Relaxed structures from a DFT study of CHCHCHCHCCHC adsorbed on Ir(111)

They can include metastable forms and reference structures, such as a clean host or a free molecule. Learned potentials proposed many of the starting structures, and made any amorphous part.

A slab (C7H5Ir96), relaxed in rev-vdW-DF2 with the first 64 atoms held:
108
Lattice="10.9144 0 0 -5.4572 9.4522 0 0 0 27.5" pbc="T T F"
Ir 1.364 0.788 6
Ir 4.093 0.788 6
Ir 6.822 0.788 6
Ir 9.55 0.788 6
Ir 0 3.151 6
Ir 2.729 3.151 6
Ir 5.457 3.151 6
Ir 8.186 3.151 6
Ir -1.364 5.514 6
Ir 1.364 5.514 6
Ir 4.093 5.514 6
Ir 6.822 5.514 6
Ir -2.729 7.877 6
Ir 0 7.877 6
Ir 2.729 7.877 6
Ir 5.457 7.877 6
Ir 0 0 8.228
Ir 2.729 0 8.228
Ir 5.457 0 8.228
Ir 8.186 0 8.228
Ir -1.364 2.363 8.228
Ir 1.364 2.363 8.228
Ir 4.093 2.363 8.228
Ir 6.822 2.363 8.228
Ir -2.729 4.726 8.228
Ir 0 4.726 8.228
Ir 2.729 4.726 8.228
Ir 5.457 4.726 8.228
Ir -4.093 7.089 8.228
Ir -1.364 7.089 8.228
Ir 1.364 7.089 8.228
Ir 4.093 7.089 8.228
Ir 0 1.575 10.456
Ir 2.729 1.575 10.456
Ir 5.457 1.575 10.456
Ir 8.186 1.575 10.456
Ir -1.364 3.938 10.456
Ir 1.364 3.938 10.456
Ir 4.093 3.938 10.456
Ir 6.822 3.938 10.456
Ir -2.729 6.301 10.456
Ir 0 6.301 10.456
Ir 2.729 6.301 10.456
Ir 5.457 6.301 10.456
Ir -4.093 8.665 10.456
Ir -1.364 8.665 10.456
Ir 1.364 8.665 10.456
Ir 4.093 8.665 10.456
Ir 1.364 0.788 12.684
Ir 4.093 0.788 12.684
Ir 6.822 0.788 12.684
Ir 9.55 0.788 12.684
Ir 0 3.151 12.684
Ir 2.729 3.151 12.684
Ir 5.457 3.151 12.684
Ir 8.186 3.151 12.684
Ir -1.364 5.514 12.684
Ir 1.364 5.514 12.684
Ir 4.093 5.514 12.684
Ir 6.822 5.514 12.684
Ir -2.729 7.877 12.684
Ir 0 7.877 12.684
Ir 2.729 7.877 12.684
Ir 5.457 7.877 12.684
Ir 0.004 0.006 14.904
Ir 8.185 0.01 14.925
Ir 1.357 2.355 14.887
Ir 4.103 2.353 14.912
Ir 6.834 2.366 14.895
Ir 9.545 2.353 14.914
Ir -0.037 4.704 14.93
Ir 2.721 4.712 14.891
Ir 5.474 4.711 14.901
Ir 8.184 4.71 14.919
Ir -4.081 7.089 14.896
Ir -1.348 7.093 14.907
Ir 1.356 7.079 14.881
Ir 4.096 7.084 14.88
Ir 0.012 9.45 14.88
Ir -2.705 9.451 14.903
Ir 2.694 1.587 17.073
Ir 5.424 1.646 17.118
Ir 1.389 3.932 17.07
Ir 4.071 3.96 17.064
Ir 6.808 3.999 17.137
Ir 0.02 6.263 17.074
Ir 2.74 6.274 17.079
Ir 5.467 6.299 17.067
Ir -2.715 6.356 17.071
Ir 1.46 8.573 17.137
Ir 4.131 8.581 17.063
Ir -4.059 8.652 17.084
Ir 0.023 1.54 17.167
Ir -1.356 3.992 17.242
Ir -1.364 8.65 17.229
Ir 8.247 1.466 17.29
C 0.138 9.396 18.368
C 9.7 1.703 18.797
C 6.931 1.957 18.779
C 5.836 1.108 19.2
C -1.222 3.111 19.229
C 7.124 3.356 19.182
C 8.492 3.882 19.321
H 9.78 0.917 19.562
H -0.354 3.478 19.79
H -2.349 4.862 19.799
H 6.386 3.809 19.858
H 5.148 1.415 19.995

A slab (C7H5Ir96), relaxed in rev-vdW-DF2 with the first 64 atoms held:
108
Lattice="10.9144 0 0 -5.4572 9.4522 0 0 0 27.5" pbc="T T F"
Ir 1.364 0.788 6
Ir 4.093 0.788 6
Ir 6.822 0.788 6
Ir 9.55 0.788 6
Ir 0 3.151 6
Ir 2.729 3.151 6
Ir 5.457 3.151 6
Ir 8.186 3.151 6
Ir -1.364 5.514 6
Ir 1.364 5.514 6
Ir 4.093 5.514 6
Ir 6.822 5.514 6
Ir -2.729 7.877 6
Ir 0 7.877 6
Ir 2.729 7.877 6
Ir 5.457 7.877 6
Ir 0 0 8.228
Ir 2.729 0 8.228
Ir 5.457 0 8.228
Ir 8.186 0 8.228
Ir -1.364 2.363 8.228
Ir 1.364 2.363 8.228
Ir 4.093 2.363 8.228
Ir 6.822 2.363 8.228
Ir -2.729 4.726 8.228
Ir 0 4.726 8.228
Ir 2.729 4.726 8.228
Ir 5.457 4.726 8.228
Ir -4.093 7.089 8.228
Ir -1.364 7.089 8.228
Ir 1.364 7.089 8.228
Ir 4.093 7.089 8.228
Ir 0 1.575 10.456
Ir 2.729 1.575 10.456
Ir 5.457 1.575 10.456
Ir 8.186 1.575 10.456
Ir -1.364 3.938 10.456
Ir 1.364 3.938 10.456
Ir 4.093 3.938 10.456
Ir 6.822 3.938 10.456
Ir -2.729 6.301 10.456
Ir 0 6.301 10.456
Ir 2.729 6.301 10.456
Ir 5.457 6.301 10.456
Ir -4.093 8.665 10.456
Ir -1.364 8.665 10.456
Ir 1.364 8.665 10.456
Ir 4.093 8.665 10.456
Ir 1.364 0.788 12.684
Ir 4.093 0.788 12.684
Ir 6.822 0.788 12.684
Ir 9.55 0.788 12.684
Ir 0 3.151 12.684
Ir 2.729 3.151 12.684
Ir 5.457 3.151 12.684
Ir 8.186 3.151 12.684
Ir -1.364 5.514 12.684
Ir 1.364 5.514 12.684
Ir 4.093 5.514 12.684
Ir 6.822 5.514 12.684
Ir -2.729 7.877 12.684
Ir 0 7.877 12.684
Ir 2.729 7.877 12.684
Ir 5.457 7.877 12.684
Ir 1.373 2.365 14.895
Ir 4.098 2.363 14.889
Ir 6.817 2.361 14.893
Ir 9.548 2.361 14.885
Ir 0.011 4.735 14.892
Ir 2.751 4.745 14.915
Ir 5.453 4.739 14.92
Ir 8.183 4.726 14.874
Ir -4.085 7.075 14.892
Ir -1.364 7.093 14.905
Ir 1.384 7.085 14.924
Ir 4.107 7.081 14.923
Ir -2.736 9.448 14.914
Ir -0.016 9.437 14.905
Ir 2.73 9.438 14.907
Ir 5.444 9.438 14.911
Ir -0.003 1.632 17.064
Ir 2.74 1.64 17.073
Ir 5.448 1.567 17.068
Ir 8.187 1.592 17.071
Ir -1.355 3.946 17.073
Ir 1.361 3.935 17.071
Ir 4.136 3.936 17.144
Ir 6.891 3.908 17.062
Ir -2.652 6.251 17.148
Ir 0.051 6.272 17.087
Ir 1.313 8.695 17.071
Ir 4.071 8.737 17.141
Ir -4.136 8.752 17.128
Ir 5.531 6.221 17.302
Ir 2.699 6.369 17.269
Ir -1.345 8.672 17.252
C -2.753 7.776 18.42
C 4.6 5.06 18.8
C 5.726 7.611 18.788
C 3.376 5.746 19.245
C 4.409 8.117 19.189
C -3.911 8.169 19.202
C 3.278 7.173 19.32
H 5.246 4.589 19.554
H 2.632 5.16 19.797
H 2.395 7.583 19.817
H 4.372 8.968 19.883
H -3.853 8.931 19.987

A slab (C7H5Ir96), relaxed in rev-vdW-DF2 with the first 64 atoms held:
108
Lattice="10.9144 0 0 -5.4572 9.4522 0 0 0 27.5" pbc="T T F"
Ir 1.364 0.788 6
Ir 4.093 0.788 6
Ir 6.822 0.788 6
Ir 9.55 0.788 6
Ir 0 3.151 6
Ir 2.729 3.151 6
Ir 5.457 3.151 6
Ir 8.186 3.151 6
Ir -1.364 5.514 6
Ir 1.364 5.514 6
Ir 4.093 5.514 6
Ir 6.822 5.514 6
Ir -2.729 7.877 6
Ir 0 7.877 6
Ir 2.729 7.877 6
Ir 5.457 7.877 6
Ir 0 0 8.228
Ir 2.729 0 8.228
Ir 5.457 0 8.228
Ir 8.186 0 8.228
Ir -1.364 2.363 8.228
Ir 1.364 2.363 8.228
Ir 4.093 2.363 8.228
Ir 6.822 2.363 8.228
Ir -2.729 4.726 8.228
Ir 0 4.726 8.228
Ir 2.729 4.726 8.228
Ir 5.457 4.726 8.228
Ir -4.093 7.089 8.228
Ir -1.364 7.089 8.228
Ir 1.364 7.089 8.228
Ir 4.093 7.089 8.228
Ir 0 1.575 10.456
Ir 2.729 1.575 10.456
Ir 5.457 1.575 10.456
Ir 8.186 1.575 10.456
Ir -1.364 3.938 10.456
Ir 1.364 3.938 10.456
Ir 4.093 3.938 10.456
Ir 6.822 3.938 10.456
Ir -2.729 6.301 10.456
Ir 0 6.301 10.456
Ir 2.729 6.301 10.456
Ir 5.457 6.301 10.456
Ir -4.093 8.665 10.456
Ir -1.364 8.665 10.456
Ir 1.364 8.665 10.456
Ir 4.093 8.665 10.456
Ir 1.364 0.788 12.684
Ir 4.093 0.788 12.684
Ir 6.822 0.788 12.684
Ir 9.55 0.788 12.684
Ir 0 3.151 12.684
Ir 2.729 3.151 12.684
Ir 5.457 3.151 12.684
Ir 8.186 3.151 12.684
Ir -1.364 5.514 12.684
Ir 1.364 5.514 12.684
Ir 4.093 5.514 12.684
Ir 6.822 5.514 12.684
Ir -2.729 7.877 12.684
Ir 0 7.877 12.684
Ir 2.729 7.877 12.684
Ir 5.457 7.877 12.684
Ir -0.003 0.024 14.896
Ir 2.735 0.003 14.9
Ir 1.349 2.359 14.917
Ir 4.094 2.355 14.909
Ir 6.829 2.35 14.889
Ir 9.544 2.366 14.916
Ir -2.717 4.726 14.888
Ir 0.016 4.716 14.908
Ir 2.729 4.719 14.898
Ir 5.47 4.713 14.889
Ir -4.088 7.096 14.898
Ir -1.332 7.07 14.927
Ir 1.36 7.077 14.893
Ir 4.09 7.086 14.905
Ir 0.01 9.431 14.9
Ir 2.729 9.449 14.924
Ir 4.153 8.621 17.048
Ir 2.737 1.561 17.086
Ir 5.485 1.554 17.08
Ir -1.415 3.942 17.072
Ir 4.151 3.907 17.077
Ir 6.817 3.921 17.062
Ir -2.76 6.318 17.069
Ir 2.837 6.264 17.136
Ir 5.491 6.28 17.072
Ir -4.073 8.659 17.078
Ir -1.389 8.678 17.08
Ir 8.17 1.549 17.197
Ir 1.471 3.9 17.165
Ir 1.366 8.693 17.182
Ir 0.019 1.595 17.259
Ir -0.084 6.252 17.289
C 1.403 7.176 18.398
C 9.41 1.291 18.79
C 1.013 4.97 18.824
C 1.961 6.091 19.138
C -0.638 2.357 19.226
C -1.167 3.758 19.163
H 9.397 0.361 19.378
C -0.288 4.911 19.38
H -2.143 3.852 19.658
H 0.124 2.136 19.987
H 2.64 6.122 19.994
H -0.587 5.673 20.11

A slab (C7H5Ir96), relaxed in rev-vdW-DF2 with the first 64 atoms held:
108
Lattice="10.9144 0 0 -5.4572 9.4522 0 0 0 27.5" pbc="T T F"
Ir 1.364 0.788 6
Ir 4.093 0.788 6
Ir 6.822 0.788 6
Ir 9.55 0.788 6
Ir 0 3.151 6
Ir 2.729 3.151 6
Ir 5.457 3.151 6
Ir 8.186 3.151 6
Ir -1.364 5.514 6
Ir 1.364 5.514 6
Ir 4.093 5.514 6
Ir 6.822 5.514 6
Ir -2.729 7.877 6
Ir 0 7.877 6
Ir 2.729 7.877 6
Ir 5.457 7.877 6
Ir 0 0 8.228
Ir 2.729 0 8.228
Ir 5.457 0 8.228
Ir 8.186 0 8.228
Ir -1.364 2.363 8.228
Ir 1.364 2.363 8.228
Ir 4.093 2.363 8.228
Ir 6.822 2.363 8.228
Ir -2.729 4.726 8.228
Ir 0 4.726 8.228
Ir 2.729 4.726 8.228
Ir 5.457 4.726 8.228
Ir -4.093 7.089 8.228
Ir -1.364 7.089 8.228
Ir 1.364 7.089 8.228
Ir 4.093 7.089 8.228
Ir 0 1.575 10.456
Ir 2.729 1.575 10.456
Ir 5.457 1.575 10.456
Ir 8.186 1.575 10.456
Ir -1.364 3.938 10.456
Ir 1.364 3.938 10.456
Ir 4.093 3.938 10.456
Ir 6.822 3.938 10.456
Ir -2.729 6.301 10.456
Ir 0 6.301 10.456
Ir 2.729 6.301 10.456
Ir 5.457 6.301 10.456
Ir -4.093 8.665 10.456
Ir -1.364 8.665 10.456
Ir 1.364 8.665 10.456
Ir 4.093 8.665 10.456
Ir 1.364 0.788 12.684
Ir 4.093 0.788 12.684
Ir 6.822 0.788 12.684
Ir 9.55 0.788 12.684
Ir 0 3.151 12.684
Ir 2.729 3.151 12.684
Ir 5.457 3.151 12.684
Ir 8.186 3.151 12.684
Ir -1.364 5.514 12.684
Ir 1.364 5.514 12.684
Ir 4.093 5.514 12.684
Ir 6.822 5.514 12.684
Ir -2.729 7.877 12.684
Ir 0 7.877 12.684
Ir 2.729 7.877 12.684
Ir 5.457 7.877 12.684
Ir 0.015 0.015 14.917
Ir 2.719 0.017 14.911
Ir 5.455 0.011 14.894
Ir 8.2 0.001 14.877
Ir 1.36 2.357 14.921
Ir 4.076 2.354 14.925
Ir 6.829 2.369 14.907
Ir 9.548 2.353 14.889
Ir -2.716 4.723 14.912
Ir 0.017 4.713 14.912
Ir 2.734 4.714 14.911
Ir 5.478 4.715 14.904
Ir -4.088 7.094 14.888
Ir -1.363 7.094 14.898
Ir 1.373 7.089 14.884
Ir 4.106 7.087 14.895
Ir 8.136 1.529 17.148
Ir 5.43 1.554 17.083
Ir -1.309 4.017 17.125
Ir 1.4 4.01 17.139
Ir 4.16 3.963 17.072
Ir 2.746 6.316 17.073
Ir 5.482 6.296 17.074
Ir -2.729 6.365 17.072
Ir 0.017 6.353 17.064
Ir 4.05 8.64 17.058
Ir -4.106 8.665 17.144
Ir -1.331 8.659 17.081
Ir 1.381 8.672 17.069
Ir -0.046 1.5 17.305
Ir 2.777 1.628 17.261
Ir 6.819 3.955 17.263
C 8.219 3.052 18.428
C 0.883 0.338 18.801
C -0.257 2.886 18.794
C 2.104 1.027 19.249
C -1.533 3.448 19.204
C 1.063 3.394 19.19
C 2.197 2.453 19.317
H -5.218 9.313 19.554
H 2.851 0.444 19.801
H 3.083 2.87 19.803
H 1.1 4.246 19.884
H -1.588 4.216 19.984
